Relaxed structures from a DFT study of an O vacancy holding one H in amorphous In-Ga-Zn oxide (In:Ga:Zn = 3:1:1)

They can include metastable forms and reference structures, such as a clean host or a free molecule. Learned potentials proposed many of the starting structures, and made any amorphous part.

A periodic cell (Ga14HIn42O97Zn14, net moment 1 μB), relaxed in r2SCAN:
168
Lattice="13.011 0 0 0 13.011 0 0 0 13.011" pbc="T T T"
Zn 1.068 8.17 0.095
O 5.092 9.787 0.156
O 12.591 9.386 0.445
In 6.144 0.853 0.489
In 1.191 2.986 0.534
In 11.192 3.507 0.781
O 2.529 4.689 0.759
Ga 3.573 10.79 0.835
In 8.832 11.35 0.782
Zn 6.543 8.7 0.905
O 12.709 0.272 1.005
In 4.288 3.508 1.045
O 6.166 5.107 1.102
In 0.124 11.303 1.231
In 7.568 3.519 1.341
Zn 10.842 8.944 1.305
O 9.439 4.612 1.495
O 2.169 11.825 1.506
O 10.178 1.769 1.613
O 10.718 10.989 1.634
O 4.862 12.336 1.578
O 7.991 9.644 1.732
O 7.731 12.897 1.736
O 5.808 2.387 1.869
O 1.325 7.555 1.886
O 2.582 2.192 2.053
Zn 11.741 0.946 2.469
In 2.24 5.884 2.542
O 5.863 7.732 2.549
O 3.404 9.655 2.495
In 3.18 0.22 2.649
Ga 5.752 5.911 2.738
H 12.729 2.319 2.832
Zn 8.903 1.196 2.957
O 4.094 5.008 2.963
O 10.442 8.716 3.209
O 0.067 10.48 3.179
In 6.318 12.239 3.247
O 7.995 3.087 3.297
In 1.6 9.013 3.41
Ga 4.826 9.02 3.397
O 1.27 4.52 3.703
In 8.208 8.868 3.7
In 10.912 10.761 3.728
O 11.461 5.296 3.812
In 1.308 2.487 3.861
In 9.656 4.298 3.872
O 6.092 10.276 3.91
O 8.787 6.59 3.994
O 11.759 12.795 4.033
O 4.71 0.278 4.137
Zn 10.704 7.06 4.06
O 7.786 0.313 4.439
O 1.77 0.384 4.358
O 6.18 5.332 4.419
O 8.924 10.787 4.351
O 10.001 2.197 4.538
O 1.755 7.152 4.536
In 0.53 11.782 4.917
In 4.452 4.278 4.993
In 0.178 5.678 5.023
O 4.356 8.553 5.114
In 7.72 2.274 5.228
O 3.101 2.593 5.275
O 1.522 9.963 5.352
Ga 4.447 1.251 5.625
In 11.348 1.107 5.664
O 0.073 2.408 5.687
In 7.603 6.194 5.71
O 11.932 7.336 5.686
O 7.355 8.389 5.656
Ga 8.336 11.885 5.697
O 8.558 4.213 5.789
O 11.749 10.646 5.796
O 5.687 2.638 5.967
In 5.679 9.861 6.09
In 2.97 7.556 6.281
O 6.596 11.776 6.345
O 3.635 5.512 6.421
In 12.982 9.025 6.41
O 9.862 12.748 6.472
In 1.693 1.256 6.596
O 0.132 12.877 6.839
O 0.724 5.161 6.947
O 3.573 0.406 7.033
O 10.95 4.763 7.035
O 8.025 2.038 7.321
Ga 9.485 3.654 7.329
O 8.908 10.559 7.252
Ga 10.67 11.031 7.287
O 6.536 5.435 7.432
O 8.994 6.759 7.354
O 10.796 2.205 7.53
In 12.552 3.531 7.527
In 11.085 6.724 7.525
O 1.352 8.023 7.545
O 4.052 10.392 7.611
In 8.294 8.686 7.678
In 2.519 4.549 7.902
O 11.259 9.076 7.859
In 6.453 3.351 7.994
O 4.27 7.557 8.015
O 1.491 2.7 8.135
O 6.425 9.473 8.116
In 9.434 0.769 8.337
Zn 6.739 11.436 8.257
Ga 3.655 12.057 8.34
Ga 5.052 5.962 8.447
O 4.515 4.133 8.736
Zn 0.005 12.572 8.814
O 8.539 4.067 8.891
Ga 4.646 9.14 8.921
O 10.99 12.008 8.871
O 1.978 12.029 9.189
O 8.031 12.487 9.266
In 8.044 6.002 9.354
O 5.238 12.207 9.377
O 11.912 6.929 9.488
O 12.352 3.759 9.629
O 2.331 5.78 9.583
In 1.46 7.714 9.59
Ga 11.547 8.773 9.641
O 8.82 7.908 9.68
O 6.076 6.365 9.935
O 6.341 2.484 9.975
Zn 6.525 0.578 10.056
O 3.302 1.817 10.148
O 3.008 9.051 10.106
O 12.745 0.929 10.172
In 1.285 2.397 10.242
O 0.198 9.403 10.209
O 9.47 1.676 10.275
Zn 11.244 2.353 10.318
O 5.436 9.256 10.622
In 9.458 11.675 10.556
Ga 4.652 2.899 10.725
Zn 8.183 3.123 10.839
O 10.49 9.794 10.777
In 12.574 5.398 10.943
In 1.937 10.796 10.913
O 8.053 5.051 11.465
In 5.741 11.095 11.491
O 1.152 4.03 11.602
O 0.98 6.891 11.629
In 8.669 8.662 11.584
In 2.706 5.538 11.715
Zn 3.261 0.61 11.791
O 4.549 4.403 11.784
Ga 4.018 8.733 11.822
Zn 12.077 10.185 11.798
O 7.986 10.571 11.848
O 6.653 12.863 11.819
O 0.249 11.704 11.917
O 3.642 11.758 11.934
In 6.017 5.964 11.997
Ga 12.773 0.521 12.155
O 1.472 1.381 12.22
O 11.527 2.039 12.257
O 11.101 5.017 12.322
O 4.135 6.994 12.31
O 10.03 12.434 12.347
O 4.549 1.919 12.5
Zn 9.624 1.258 12.663
O 7.949 2.297 12.711
O 7.384 7.398 12.719
O 2.471 9.527 12.673
In 9.303 5.994 12.921
O 10.122 7.873 12.888

A periodic cell (Ga14HIn42O97Zn14, net moment 1 μB), relaxed in HSE06:
168
Lattice="13.011 0 0 0 13.011 0 0 0 13.011" pbc="T T T"
Zn 1.073 8.165 0.096
O 5.084 9.794 0.159
O 12.602 9.396 0.439
In 6.148 0.853 0.505
In 1.221 3.001 0.544
In 11.189 3.489 0.742
O 2.564 4.685 0.759
Ga 3.568 10.792 0.837
In 8.818 11.322 0.791
Zn 6.537 8.684 0.919
O 12.684 0.234 0.99
In 4.307 3.511 1.057
O 6.155 5.096 1.104
In 0.149 11.294 1.223
Zn 10.857 8.94 1.309
In 7.577 3.532 1.354
O 9.453 4.599 1.475
O 2.179 11.851 1.485
O 10.204 1.779 1.639
O 10.697 10.98 1.639
O 4.861 12.358 1.589
O 7.722 12.874 1.744
O 7.974 9.64 1.757
O 5.828 2.398 1.862
O 1.371 7.555 1.888
O 2.588 2.197 2.065
Zn 11.768 0.932 2.476
In 2.238 5.871 2.545
O 5.762 7.726 2.518
O 3.389 9.693 2.516
In 3.172 0.226 2.653
Ga 5.728 5.917 2.73
H 12.771 2.327 2.805
Zn 8.894 1.149 2.947
O 4.079 5.009 2.992
O 10.514 8.723 3.213
O 0.096 10.495 3.167
O 8.039 3.05 3.291
In 6.297 12.242 3.259
In 1.6 9.011 3.413
Ga 4.808 9.038 3.406
O 1.194 4.529 3.651
In 8.228 8.892 3.725
In 10.94 10.752 3.723
In 1.32 2.503 3.876
In 9.757 4.131 3.881
O 11.416 5.29 3.864
O 6.078 10.287 3.914
O 8.719 6.773 3.988
O 11.779 12.781 4.047
O 4.697 0.293 4.135
Zn 10.655 7.051 4.075
O 7.77 0.302 4.449
O 1.772 0.391 4.363
O 6.199 5.324 4.392
O 8.959 10.78 4.367
O 10.021 2.116 4.548
O 1.741 7.155 4.539
In 0.543 11.781 4.92
In 4.481 4.298 5.014
In 0.175 5.694 5.02
O 4.33 8.582 5.123
In 7.711 2.264 5.223
O 3.1 2.622 5.272
O 1.496 9.955 5.347
Ga 4.425 1.269 5.615
In 11.373 1.066 5.694
O 0.071 2.402 5.692
O 8.609 4.214 5.739
In 7.616 6.204 5.679
O 11.926 7.324 5.703
O 7.313 8.409 5.693
Ga 8.344 11.868 5.705
O 11.761 10.646 5.809
O 5.688 2.637 5.954
In 5.678 9.857 6.099
In 2.964 7.561 6.278
O 6.61 11.753 6.348
O 3.609 5.524 6.396
In 12.975 9.013 6.408
O 9.856 12.741 6.492
In 1.685 1.271 6.603
O 0.14 12.886 6.839
O 0.726 5.129 6.914
O 3.558 0.419 7.023
O 10.943 4.767 7.111
O 8.024 2.063 7.305
Ga 9.476 3.654 7.322
O 8.92 10.537 7.257
Ga 10.672 11.017 7.296
O 6.524 5.422 7.359
O 8.98 6.772 7.351
O 10.793 2.203 7.52
In 12.549 3.533 7.534
In 11.063 6.736 7.53
O 1.352 8.018 7.54
O 4.056 10.404 7.611
In 8.259 8.685 7.678
In 2.516 4.564 7.893
O 11.279 9.069 7.864
In 6.45 3.367 7.994
O 4.261 7.555 8.021
O 1.496 2.713 8.136
O 6.413 9.483 8.136
In 9.422 0.776 8.331
Zn 6.727 11.443 8.262
Ga 3.653 12.067 8.331
Ga 5.08 5.969 8.409
O 4.516 4.16 8.687
Zn 0.007 12.569 8.822
O 8.5 4.082 8.862
Ga 4.636 9.148 8.917
O 10.991 11.998 8.877
O 1.984 12.017 9.186
O 8.042 12.486 9.271
In 8.072 6.007 9.361
O 5.231 12.226 9.364
O 11.882 6.919 9.493
O 12.378 3.75 9.639
O 2.28 5.765 9.579
In 1.472 7.717 9.584
Ga 11.552 8.764 9.643
O 8.804 7.913 9.681
O 6.105 6.334 9.903
O 6.329 2.484 9.968
Zn 6.529 0.571 10.065
O 2.998 9.054 10.102
O 12.774 0.938 10.178
O 9.466 1.706 10.237
O 3.293 1.845 10.175
In 1.286 2.42 10.246
O 0.202 9.383 10.211
Zn 11.256 2.335 10.315
O 5.41 9.282 10.622
In 9.452 11.651 10.554
Ga 4.663 2.883 10.759
Zn 8.178 3.121 10.842
O 10.495 9.785 10.777
In 12.592 5.398 10.933
In 1.949 10.798 10.909
O 8.078 5.063 11.46
In 5.729 11.095 11.509
O 1.161 4.037 11.618
O 0.989 6.884 11.624
In 8.663 8.651 11.585
In 2.713 5.534 11.7
Zn 3.254 0.621 11.81
O 4.561 4.412 11.766
Ga 4.013 8.74 11.82
Zn 12.093 10.188 11.787
O 7.979 10.551 11.847
O 6.619 12.862 11.833
O 0.265 11.707 11.897
O 3.637 11.764 11.929
In 6.021 5.969 11.971
Ga 12.791 0.524 12.157
O 1.468 1.402 12.239
O 11.511 2.015 12.255
O 11.134 5.024 12.326
O 4.139 6.991 12.256
O 9.971 12.418 12.345
O 4.557 1.927 12.52
Zn 9.623 1.241 12.692
O 7.96 2.306 12.73
O 7.366 7.398 12.703
O 2.476 9.532 12.669
In 9.327 5.982 12.914
O 10.094 7.867 12.9

A periodic cell (Ga14HIn42O97Zn14, charge -1), relaxed in r2SCAN:
168
Lattice="13.011 0 0 0 13.011 0 0 0 13.011" pbc="T T T"
Zn 1.069 8.169 0.081
O 5.093 9.793 0.155
O 12.597 9.393 0.426
In 6.164 0.859 0.492
In 1.073 3.112 0.57
O 2.556 4.714 0.738
In 11.344 3.536 0.777
Ga 3.575 10.805 0.833
In 8.825 11.329 0.783
Zn 6.541 8.684 0.893
O 12.688 0.265 1.022
In 4.253 3.474 1.064
O 6.19 5.114 1.102
In 0.124 11.307 1.23
In 7.589 3.527 1.334
Zn 10.855 8.931 1.296
O 9.484 4.592 1.486
O 2.169 11.841 1.499
O 10.193 1.785 1.645
O 10.715 10.97 1.63
O 4.859 12.342 1.58
O 7.987 9.627 1.729
O 7.727 12.879 1.738
O 5.816 2.398 1.869
O 1.327 7.553 1.875
O 2.581 2.21 2.068
Zn 11.742 0.948 2.493
In 2.229 5.871 2.528
O 5.836 7.727 2.53
O 3.399 9.667 2.488
In 3.174 0.24 2.648
Ga 5.75 5.906 2.729
Zn 8.911 1.166 2.951
O 4.09 5.009 2.963
H 12.664 2.195 3.127
O 10.48 8.707 3.201
O 0.078 10.476 3.173
In 6.31 12.237 3.249
O 8.008 3.07 3.287
In 1.601 9.008 3.404
Ga 4.822 9.026 3.383
O 1.29 4.524 3.737
In 8.21 8.854 3.699
In 10.92 10.746 3.725
In 9.716 4.21 3.836
O 11.454 5.296 3.849
In 1.302 2.481 3.867
O 6.091 10.272 3.902
O 8.75 6.679 3.977
O 4.712 0.286 4.136
Zn 10.683 7.049 4.068
O 11.752 12.758 4.052
O 8.927 10.769 4.345
O 7.788 0.303 4.436
O 1.793 0.37 4.388
O 6.18 5.331 4.413
O 1.744 7.159 4.537
O 9.996 2.165 4.561
In 0.537 11.777 4.917
In 4.443 4.285 4.989
In 0.183 5.682 5.043
O 4.342 8.565 5.097
In 7.715 2.274 5.216
O 3.096 2.598 5.286
O 1.526 9.957 5.349
Ga 4.441 1.26 5.622
In 11.37 1.093 5.67
O 0.081 2.409 5.74
In 7.61 6.192 5.695
O 11.929 7.337 5.693
O 7.332 8.393 5.674
Ga 8.341 11.87 5.691
O 8.583 4.221 5.753
O 11.753 10.636 5.801
O 5.685 2.647 5.95
In 5.678 9.849 6.089
In 2.969 7.566 6.275
O 6.598 11.766 6.335
O 3.62 5.523 6.405
In 12.982 9.023 6.408
O 9.863 12.738 6.468
In 1.697 1.256 6.616
O 0.137 12.867 6.845
O 3.585 0.415 7.042
O 10.955 4.767 7.042
O 0.716 5.176 6.976
O 8.913 10.548 7.239
O 8.007 2.04 7.302
Ga 9.486 3.659 7.309
O 8.999 6.761 7.341
Ga 10.673 11.025 7.292
O 6.539 5.447 7.424
O 10.783 2.205 7.515
In 12.552 3.526 7.545
In 11.087 6.726 7.533
O 1.359 8.037 7.546
O 4.058 10.402 7.606
In 8.287 8.681 7.679
In 2.522 4.558 7.903
O 11.262 9.081 7.866
In 6.449 3.357 7.992
O 4.308 7.582 7.973
O 1.512 2.711 8.15
O 6.429 9.484 8.128
Zn 6.729 11.439 8.249
In 9.42 0.77 8.314
Ga 3.659 12.064 8.345
Ga 5.04 5.97 8.441
O 4.522 4.134 8.699
Zn 0.002 12.575 8.819
O 8.53 4.067 8.866
Ga 4.649 9.148 8.918
O 10.987 12.004 8.874
O 1.982 12.025 9.183
In 8.031 5.995 9.345
O 8.026 12.477 9.252
O 5.239 12.206 9.381
O 2.45 5.852 9.548
O 11.938 6.945 9.48
O 12.331 3.751 9.626
In 1.462 7.727 9.59
Ga 11.556 8.785 9.646
O 8.825 7.894 9.677
O 6.066 6.374 9.927
O 6.338 2.478 9.975
Zn 6.538 0.575 10.055
O 3.012 9.064 10.099
O 12.767 0.935 10.162
O 9.441 1.668 10.23
O 3.309 1.79 10.167
O 0.203 9.427 10.21
Zn 11.224 2.339 10.317
In 1.297 2.399 10.255
O 5.435 9.262 10.621
In 9.446 11.691 10.562
Ga 4.659 2.859 10.759
Zn 8.189 3.103 10.843
O 10.49 9.8 10.779
In 12.564 5.394 10.935
In 1.938 10.809 10.916
O 1.191 4.08 11.527
O 8.025 5.029 11.455
In 5.737 11.1 11.49
O 0.986 6.897 11.607
In 8.681 8.652 11.583
In 2.733 5.545 11.687
O 4.564 4.39 11.771
Ga 4.021 8.736 11.819
Zn 12.073 10.226 11.794
O 7.977 10.556 11.838
O 6.656 12.861 11.818
Zn 3.208 0.625 11.853
O 0.256 11.734 11.922
O 3.636 11.773 11.946
In 6.022 5.948 11.993
Ga 12.769 0.561 12.178
O 11.461 1.985 12.227
O 11.03 4.968 12.209
O 1.449 1.453 12.26
O 4.149 6.998 12.304
O 9.995 12.425 12.364
O 4.551 1.902 12.52
Zn 9.644 1.265 12.734
O 7.94 2.276 12.72
O 7.387 7.392 12.704
O 2.474 9.53 12.668
In 9.312 5.961 12.902
O 10.128 7.851 12.887

A periodic cell (Ga14HIn42O97Zn14, charge -1), relaxed in HSE06:
168
Lattice="13.011 0 0 0 13.011 0 0 0 13.011" pbc="T T T"
Zn 1.075 8.164 0.084
O 5.085 9.798 0.156
O 12.605 9.399 0.427
In 6.169 0.862 0.507
In 1.082 3.124 0.571
O 2.579 4.7 0.739
In 11.357 3.52 0.751
Ga 3.573 10.806 0.835
In 8.81 11.31 0.788
Zn 6.535 8.67 0.906
O 12.673 0.231 1.009
In 4.252 3.46 1.094
O 6.191 5.11 1.103
In 0.149 11.297 1.223
In 7.594 3.54 1.344
Zn 10.861 8.929 1.301
O 9.499 4.576 1.465
O 2.178 11.857 1.489
O 10.691 10.962 1.635
O 4.856 12.361 1.592
O 10.213 1.784 1.667
O 7.969 9.629 1.749
O 7.716 12.859 1.746
O 5.831 2.407 1.866
O 1.367 7.55 1.879
O 2.584 2.208 2.082
Zn 11.764 0.93 2.496
In 2.229 5.857 2.524
O 5.754 7.723 2.507
O 3.388 9.694 2.507
In 3.165 0.239 2.657
Ga 5.733 5.91 2.719
Zn 8.9 1.133 2.942
O 4.08 5.006 2.981
H 12.691 2.204 3.121
O 10.528 8.712 3.209
O 0.1 10.489 3.162
O 8.043 3.043 3.279
In 6.29 12.243 3.259
In 1.601 9.008 3.406
Ga 4.809 9.039 3.395
O 1.233 4.533 3.696
In 8.219 8.894 3.72
In 10.944 10.739 3.721
In 9.792 4.088 3.834
In 1.314 2.495 3.88
O 11.419 5.289 3.889
O 6.082 10.283 3.906
O 8.706 6.797 3.977
O 4.698 0.294 4.139
Zn 10.643 7.041 4.078
O 11.768 12.747 4.067
O 7.769 0.298 4.445
O 1.79 0.376 4.392
O 6.192 5.33 4.39
O 8.959 10.774 4.361
O 1.729 7.169 4.541
O 10.008 2.101 4.568
In 0.545 11.777 4.923
In 4.469 4.301 5.004
In 0.181 5.697 5.035
O 4.324 8.592 5.11
In 7.713 2.272 5.21
O 3.098 2.622 5.281
O 1.499 9.954 5.343
Ga 4.424 1.276 5.614
In 11.386 1.065 5.693
O 0.077 2.401 5.746
O 8.626 4.219 5.714
In 7.622 6.197 5.669
O 11.924 7.327 5.707
O 7.306 8.409 5.695
Ga 8.347 11.866 5.697
O 11.761 10.636 5.813
O 5.688 2.647 5.935
In 5.678 9.85 6.097
In 2.963 7.571 6.271
O 6.612 11.746 6.341
O 3.596 5.536 6.375
In 12.976 9.013 6.405
O 9.857 12.735 6.489
In 1.692 1.269 6.621
O 0.147 12.875 6.847
O 0.719 5.146 6.938
O 3.572 0.427 7.033
O 10.949 4.772 7.117
O 8.922 10.53 7.247
O 8.003 2.06 7.29
Ga 9.479 3.663 7.304
O 8.989 6.776 7.338
Ga 10.673 11.015 7.3
O 6.533 5.439 7.36
O 10.778 2.206 7.504
In 12.552 3.53 7.547
In 11.068 6.738 7.536
O 1.358 8.036 7.54
O 4.064 10.411 7.606
In 8.26 8.68 7.675
In 2.521 4.574 7.887
O 11.279 9.075 7.869
In 6.447 3.373 7.991
O 4.29 7.575 7.986
O 1.52 2.724 8.148
O 6.419 9.485 8.139
In 9.408 0.782 8.312
Zn 6.728 11.439 8.256
Ga 3.66 12.071 8.336
Ga 5.073 5.978 8.404
O 4.525 4.163 8.644
O 8.492 4.082 8.839
Zn 0.006 12.573 8.826
Ga 4.638 9.153 8.914
O 10.988 11.993 8.881
O 1.991 12.012 9.183
O 8.04 12.478 9.261
In 8.057 6 9.352
O 5.237 12.218 9.368
O 2.382 5.829 9.544
O 11.914 6.937 9.482
O 12.361 3.742 9.63
In 1.472 7.729 9.583
Ga 11.562 8.777 9.646
O 8.812 7.898 9.678
O 6.095 6.345 9.9
O 6.326 2.477 9.969
Zn 6.538 0.567 10.062
O 3.002 9.066 10.097
O 12.794 0.943 10.167
O 9.444 1.705 10.198
O 3.305 1.816 10.191
O 0.207 9.408 10.211
Zn 11.241 2.327 10.317
In 1.302 2.418 10.254
O 5.409 9.287 10.619
In 9.447 11.665 10.559
Ga 4.67 2.845 10.796
O 10.497 9.789 10.782
Zn 8.181 3.102 10.851
In 12.587 5.394 10.921
In 1.95 10.809 10.913
O 1.201 4.083 11.537
O 8.05 5.041 11.453
In 5.725 11.1 11.506
O 0.995 6.892 11.603
In 8.673 8.641 11.584
O 4.574 4.402 11.747
In 2.739 5.538 11.672
Ga 4.015 8.741 11.818
Zn 12.094 10.218 11.785
O 7.975 10.539 11.835
O 6.618 12.86 11.832
Zn 3.204 0.634 11.868
O 0.27 11.733 11.907
O 3.63 11.776 11.944
In 6.025 5.951 11.972
Ga 12.789 0.562 12.179
O 11.454 1.965 12.227
O 11.069 4.979 12.212
O 1.447 1.469 12.272
O 4.151 6.995 12.256
O 9.939 12.416 12.359
O 4.555 1.912 12.543
O 7.943 2.281 12.739
O 7.365 7.396 12.685
O 2.478 9.534 12.664
Zn 9.646 1.253 12.765
In 9.341 5.945 12.893
O 10.095 7.845 12.901

A periodic cell (Ga14HIn42O97Zn14, charge +1), relaxed in r2SCAN:
168
Lattice="13.011 0 0 0 13.011 0 0 0 13.011" pbc="T T T"
Zn 0.986 8.226 0.099
O 5.096 9.802 0.212
In 10.776 3.357 0.487
O 12.456 9.525 0.452
In 5.878 0.733 0.662
In 1.058 3.137 0.683
In 8.7 11.366 0.672
O 2.617 4.733 0.819
Zn 6.554 8.685 0.919
Ga 3.593 10.791 0.904
O 12.644 0.225 1.046
O 6.096 4.984 1.052
In 4.279 3.47 1.24
In 0.306 11.315 1.19
Zn 10.943 8.658 1.312
In 7.592 3.439 1.486
O 2.216 11.881 1.54
O 9.336 4.661 1.615
O 8.059 9.662 1.692
O 4.761 12.239 1.743
O 7.458 12.742 1.699
O 1.206 7.578 1.894
O 5.918 2.356 2.058
O 2.654 2.238 2.282
O 10.092 12.189 2.256
Zn 11.553 0.614 2.49
O 11.32 2.627 2.507
H 12.224 3.013 2.479
O 5.778 7.727 2.499
In 2.186 5.902 2.58
Ga 5.699 5.903 2.634
O 3.357 9.663 2.56
In 3.135 0.246 2.767
Zn 8.853 0.579 2.799
O 8.586 2.483 3.095
O 4.053 5.084 3.128
O 10.608 8.931 3.117
O 0.031 10.609 3.17
In 1.509 9.016 3.413
Ga 4.778 8.978 3.429
In 6.19 12.156 3.353
O 1.029 4.506 3.59
In 10.048 3.971 3.828
O 11.401 5.484 3.807
In 8.111 9.016 3.756
In 10.918 10.886 3.843
O 8.718 7.042 3.924
O 6.143 10.174 3.938
In 1.598 2.627 4.094
Zn 10.627 7.219 4.058
O 6.414 5.215 4.163
O 11.858 12.871 4.245
O 4.687 0.255 4.257
O 7.759 0.206 4.445
O 1.823 0.443 4.485
O 1.733 7.143 4.526
O 9.038 10.62 4.744
In 0.106 5.731 5.018
In 0.6 11.806 4.995
In 7.812 2.258 5.059
In 4.736 4.415 5.15
O 4.356 8.545 5.152
O 10.13 2.391 5.299
O 1.495 9.938 5.345
O 3.236 2.72 5.483
O 8.585 4.283 5.499
In 7.694 6.231 5.572
Ga 4.509 1.307 5.703
O 11.888 7.397 5.693
Ga 8.314 11.971 5.73
O 0.2 2.426 5.754
O 7.31 8.407 5.846
O 5.842 2.615 5.888
O 11.759 10.687 5.913
In 11.523 1.017 5.955
In 5.671 9.784 6.222
In 2.925 7.604 6.295
O 3.658 5.594 6.455
In 12.96 9.037 6.471
O 6.675 11.668 6.462
O 9.826 12.619 6.623
In 1.781 1.275 6.759
O 11.016 4.72 6.899
O 0.738 5.214 6.921
O 0.223 12.885 6.932
Ga 9.613 3.496 6.976
O 6.359 5.3 7.009
O 3.676 0.451 7.137
O 8.132 2.001 7.166
O 8.981 6.72 7.352
Ga 10.67 10.96 7.437
In 11.073 6.676 7.515
In 12.612 3.578 7.586
O 1.358 8.056 7.588
O 4.057 10.395 7.668
O 10.983 2.102 7.816
In 8.25 8.628 7.81
In 6.643 3.357 7.893
In 2.51 4.622 7.893
O 11.293 9.021 7.905
O 4.293 7.592 8.011
O 1.55 2.767 8.225
Ga 5.114 5.97 8.227
O 9.011 10.491 8.155
O 6.413 9.482 8.261
In 9.393 0.799 8.383
Zn 6.815 11.417 8.389
Ga 3.707 12.062 8.404
O 8.608 4.04 8.623
O 4.563 4.087 8.601
Zn 0.058 12.553 8.912
Ga 4.637 9.128 8.998
O 11.119 11.989 8.96
O 2.03 12.042 9.232
In 8.212 5.894 9.366
O 7.976 12.642 9.38
O 11.941 6.869 9.477
O 5.262 12.197 9.48
O 2.357 5.786 9.614
In 1.465 7.708 9.634
O 12.391 3.808 9.67
O 6.184 6.207 9.725
Ga 11.587 8.694 9.688
O 8.872 7.789 9.755
O 6.412 2.555 9.931
Zn 6.446 0.65 10.176
O 12.866 0.97 10.211
O 3.374 1.861 10.231
Zn 11.328 2.296 10.182
O 3.002 9.052 10.166
O 9.458 1.766 10.278
In 1.347 2.483 10.342
Ga 4.636 3.159 10.295
O 0.202 9.413 10.261
In 9.391 11.362 10.289
O 5.418 9.237 10.701
Zn 8.248 3.176 10.848
O 10.502 9.643 10.838
In 1.984 10.813 10.945
In 12.538 5.412 11.017
O 8.016 5.014 11.426
In 5.728 11.128 11.501
O 4.542 4.389 11.626
In 8.649 8.593 11.62
O 1.129 4.105 11.677
O 0.958 6.921 11.67
Zn 12.018 10.367 11.749
O 7.889 10.497 11.75
In 2.708 5.535 11.772
Zn 3.26 0.703 11.889
In 5.984 5.918 11.865
Ga 4.011 8.739 11.893
O 0.321 11.749 11.95
O 3.664 11.811 12.004
O 6.652 12.94 11.954
Zn 9.589 0.961 12.112
Ga 12.858 0.578 12.198
O 11.425 1.843 12.217
O 10.931 4.995 12.24
O 10.011 12.134 12.197
O 1.485 1.484 12.33
O 4.165 6.985 12.297
O 7.339 7.324 12.73
O 2.448 9.555 12.744
O 4.411 1.9 12.856
O 8.716 2.511 12.92
O 10.096 7.781 12.916
In 9.171 5.958 12.996
